Relaxed crystal structures

Ni2F5 (C2221), relaxed in r2SCAN+U:
{"group": "C222_1", "cell": {"a": 4.673, "b": 14.118, "c": 4.494}, "sites": [["Ni", "4b", 0, 0.0922, 0.25], ["Ni", "4b", 0, 0.3104, 0.25], ["F", "4a", 0.828, 0, 0], ["F", "8c", 0.1665, 0.1984, 0.4745], ["F", "8c", 0.1931, 0.4034, 0.5095]]}

CsNi3F12 (P-1), relaxed in r2SCAN+U:
{"group": "P-1", "cell": {"a": 4.889, "b": 5.014, "c": 10.477, "alpha": 89.6, "beta": 89.75, "gamma": 120.47}, "sites": [["Cs", "1b", 0, 0, 0.5], ["Ni", "1a", 0, 0, 0], ["Ni", "2i", 0.3275, 0.6745, 0.1997], ["F", "2i", 0.0558, 0.3581, 0.0995], ["F", "2i", 0.6684, 0.721, 0.0993], ["F", "2i", 0.2902, 0.9624, 0.0993], ["F", "2i", 0.5793, 0.9825, 0.2957], ["F", "2i", 0.011, 0.6087, 0.295], ["F", "2i", 0.3896, 0.4281, 0.2948]]}
